Relaxed structures: Pm-3m LaAlO3(110) on Pn-3m Ag2O(110)

3 cells of LaAlO3(110) on 2 of Ag2O(110), with [1-11] along [1-10]; the film is strained by +2.3% and +2.3% in the plane and −0.9% along its normal. The learned potential PET-MAD placed the film on the substrate, for up to three pairs of terminations. DFT then relaxed up to 6 Å on each side of the interface, with the rest of the substrate held and the rest of the film rigid, and the same atoms of each slab alone.

The interface (56 Ag, 21 Al, 21 La and 91 O atoms), relaxed in r2SCAN+rVV10:
189
Lattice="0 6.6872 0 -9.4571 0 0 0 0 53.76" pbc="T T F"
Ag -7.308 0.013 6.69
Ag -2.579 0.013 6.69
O -9.364 0.017 7.359
O -4.635 0.017 7.359
O -6.927 3.36 7.446
O -2.198 3.36 7.446
Ag -5.609 1.828 7.635
Ag -0.881 1.828 7.635
Ag -5.596 4.883 7.623
Ag -0.867 4.883 7.623
Ag -8.107 3.36 9.105
Ag -3.379 3.36 9.105
Ag -8.45 0.007 9.269
Ag -3.721 0.007 9.269
O -7.077 0.013 10.836
O -2.348 0.013 10.836
Ag -5.864 1.687 10.807
Ag -1.135 1.687 10.807
O -9.372 3.356 10.752
O -4.643 3.356 10.752
Ag -5.866 5.024 10.814
Ag -1.137 5.024 10.814
Ag -8.275 0 12.488
Ag -3.546 0 12.488
Ag -8.275 3.344 12.488
Ag -3.546 3.344 12.488
O -4.729 0 14.16
O 0 0 14.16
Ag -5.911 1.672 14.16
Ag -1.182 1.672 14.16
O -7.093 3.344 14.16
O -2.364 3.344 14.16
Ag -5.911 5.015 14.16
Ag -1.182 5.015 14.16
Ag -8.275 0 15.832
Ag -3.546 0 15.832
Ag -8.275 3.344 15.832
Ag -3.546 3.344 15.832
O -7.093 0 17.504
O -2.364 0 17.504
Ag -5.911 1.672 17.504
Ag -1.182 1.672 17.504
O -4.729 3.344 17.504
O 0 3.344 17.504
Ag -5.911 5.015 17.504
Ag -1.182 5.015 17.504
Ag -8.275 0 19.176
Ag -3.546 0 19.176
Ag -8.275 3.344 19.176
Ag -3.546 3.344 19.176
O -4.729 0 20.847
O 0 0 20.847
Ag -5.911 1.672 20.847
Ag -1.182 1.672 20.847
O -7.093 3.344 20.847
O -2.364 3.344 20.847
Ag -5.911 5.015 20.847
Ag -1.182 5.015 20.847
Ag -8.275 0 22.519
Ag -3.546 0 22.519
Ag -8.275 3.344 22.519
Ag -3.546 3.344 22.519
O -6.873 6.542 24.047
Ag -1.428 1.876 24.117
O -0.073 3.512 24.108
Ag -1.232 5.228 24.132
Ag -5.772 1.628 24.192
Ag -5.754 4.854 24.25
O -2.61 0.111 24.323
O -4.478 3.25 24.365
Ag -8.362 0.408 25.36
Ag -7.82 3.296 25.509
Ag -3.994 0.093 25.919
Ag -3.207 3.971 25.909
O -0.447 1.239 26.321
Ag -0.866 3.188 27.074
Ag -5.654 4.476 27.072
Ag -1.39 6.319 27.113
Ag -6.579 1.65 27.397
Ag -8.31 5.224 27.444
O -5.171 0.123 27.663
Ag -3.729 2.063 27.837
O -2.36 4.638 27.779
O -8.051 3.023 27.944
O -1.763 2.06 29.125
O -4.899 4.231 29.119
O -8.005 6.572 29.16
La -8.909 1.976 29.966
La -2.607 4.189 30.106
La -5.729 6.39 30.056
O -4.192 1.906 30.274
O -1.016 6.418 30.282
Al -2.473 0.955 30.366
Al -5.692 3.208 30.361
O -7.27 4.308 30.418
Al -8.803 5.47 30.389
O -6.635 1.879 31.227
O -0.291 4.093 31.232
O -3.426 6.324 31.274
O -1.859 1.917 31.741
O -4.933 4.104 31.723
O -8.214 6.405 31.777
Al -7.292 0.935 32.821
Al -0.96 3.15 32.829
Al -4.118 5.37 32.833
O -5.689 6.51 32.813
La -4.119 2.03 32.893
O -8.832 2.085 32.881
La -7.272 4.286 32.897
O -2.507 4.301 32.88
La -0.968 6.512 32.907
O -6.417 2.114 34.064
O -0.12 4.358 34.074
O -3.297 6.577 34.084
O -1.7 2.118 34.267
O -4.859 4.354 34.26
O -7.99 6.59 34.28
Al -2.54 0.935 35.501
La -8.845 2.049 35.501
O -4.117 2.049 35.501
Al -5.693 3.164 35.501
O -7.269 4.278 35.501
La -2.54 4.278 35.501
Al -8.845 5.393 35.501
La -5.693 6.507 35.501
O -0.964 6.507 35.501
O -6.481 2.049 36.824
O -1.752 2.049 36.824
O -4.905 4.278 36.824
O -0.176 4.278 36.824
O -8.057 6.507 36.824
O -3.329 6.507 36.824
Al -7.269 0.935 38.146
O -8.845 2.049 38.146
La -4.117 2.049 38.146
Al -0.964 3.164 38.146
La -7.269 4.278 38.146
O -2.54 4.278 38.146
Al -4.117 5.393 38.146
O -5.693 6.507 38.146
La -0.964 6.507 38.146
O -6.481 2.049 39.468
O -1.752 2.049 39.468
O -4.905 4.278 39.468
O -0.176 4.278 39.468
O -8.057 6.507 39.468
O -3.329 6.507 39.468
Al -2.54 0.935 40.791
La -8.845 2.049 40.791
O -4.117 2.049 40.791
Al -5.693 3.164 40.791
O -7.269 4.278 40.791
La -2.54 4.278 40.791
Al -8.845 5.393 40.791
La -5.693 6.507 40.791
O -0.964 6.507 40.791
O -1.693 2.13 42.014
O -4.846 4.359 42.014
O -7.998 6.588 42.014
O -6.434 2.111 42.194
O -0.13 4.341 42.194
O -3.282 6.57 42.194
Al -7.27 0.93 43.44
La -4.143 2.018 43.42
O -8.829 2.071 43.445
Al -0.966 3.159 43.44
La -7.295 4.247 43.42
O -2.524 4.3 43.445
Al -4.118 5.388 43.44
O -5.677 6.529 43.445
La -0.991 6.476 43.42
O -1.834 1.929 44.537
O -4.986 4.159 44.537
O -8.138 6.388 44.537
O -6.541 1.962 44.963
O -0.237 4.191 44.963
O -3.389 6.42 44.963
Al -2.454 1.056 45.989
Al -5.606 3.285 45.989
Al -8.759 5.514 45.989
La -8.914 1.951 46.133
O -4.167 1.978 46.092
O -7.32 4.207 46.092
La -2.609 4.18 46.133
La -5.761 6.41 46.133
O -1.015 6.436 46.092
O -7.896 0.049 47.066
O -1.591 2.278 47.066
O -4.744 4.507 47.066

The strained slab of Pm-3m LaAlO3(110) alone (21 Al, 21 La and 63 O atoms), relaxed in r2SCAN+rVV10:
105
Lattice="0 6.6872 0 -9.4571 0 0 0 0 32" pbc="T T F"
O -7.919 0.055 7.081
O -1.614 2.284 7.081
O -4.766 4.513 7.081
La -8.926 1.974 7.994
La -2.622 4.203 7.995
La -5.774 6.432 7.995
O -4.188 1.989 8.051
O -7.341 4.217 8.051
O -1.036 6.447 8.052
Al -2.471 1.072 8.153
Al -5.624 3.301 8.153
Al -8.776 5.53 8.153
O -6.565 1.969 9.165
O -0.261 4.198 9.165
O -3.413 6.427 9.165
O -1.859 1.938 9.608
O -5.012 4.167 9.608
O -8.164 6.396 9.607
Al -7.293 0.941 10.701
La -4.161 2.025 10.72
O -8.847 2.086 10.685
Al -0.988 3.17 10.701
La -7.313 4.254 10.72
O -2.543 4.315 10.685
Al -4.14 5.399 10.701
O -5.695 6.544 10.686
La -1.009 6.483 10.72
O -6.454 2.128 11.941
O -0.149 4.357 11.941
O -3.301 6.586 11.941
O -1.713 2.146 12.129
O -4.865 4.374 12.129
O -8.017 6.604 12.129
Al -2.562 0.944 13.357
La -8.867 2.059 13.357
O -4.138 2.059 13.357
Al -5.714 3.173 13.357
O -7.29 4.288 13.357
La -2.562 4.288 13.357
Al -8.867 5.402 13.357
La -5.714 6.517 13.357
O -0.986 6.517 13.357
O -6.502 2.059 14.68
O -1.774 2.059 14.68
O -4.926 4.288 14.68
O -0.198 4.288 14.68
O -8.079 6.517 14.68
O -3.35 6.517 14.68
Al -7.29 0.944 16.002
O -8.867 2.059 16.002
La -4.138 2.059 16.002
Al -0.986 3.173 16.002
La -7.29 4.288 16.002
O -2.562 4.288 16.002
Al -4.138 5.402 16.002
O -5.714 6.517 16.002
La -0.986 6.517 16.002
O -6.502 2.059 17.324
O -1.774 2.059 17.324
O -4.926 4.288 17.324
O -0.198 4.288 17.324
O -8.079 6.517 17.324
O -3.35 6.517 17.324
Al -2.562 0.944 18.647
La -8.867 2.059 18.647
O -4.138 2.059 18.647
Al -5.714 3.173 18.647
O -7.29 4.288 18.647
La -2.562 4.288 18.647
Al -8.867 5.402 18.647
La -5.714 6.517 18.647
O -0.986 6.517 18.647
O -1.714 2.139 19.87
O -4.867 4.368 19.87
O -8.019 6.597 19.87
O -6.456 2.121 20.05
O -0.151 4.35 20.05
O -3.303 6.579 20.05
Al -7.292 0.94 21.297
La -4.164 2.028 21.276
O -8.85 2.081 21.301
Al -0.987 3.169 21.297
La -7.317 4.257 21.276
O -2.545 4.31 21.301
Al -4.139 5.398 21.297
O -5.698 6.539 21.301
La -1.012 6.486 21.276
O -1.855 1.939 22.393
O -5.007 4.168 22.393
O -8.16 6.397 22.393
O -6.563 1.971 22.82
O -0.258 4.2 22.82
O -3.41 6.429 22.82
Al -2.475 1.065 23.845
Al -5.628 3.294 23.845
Al -8.78 5.523 23.845
O -4.189 1.988 23.948
O -7.341 4.217 23.948
O -1.036 6.446 23.948
La -8.935 1.961 23.989
La -2.63 4.19 23.989
La -5.783 6.419 23.989
O -7.918 0.059 24.922
O -1.613 2.288 24.922
O -4.765 4.517 24.922
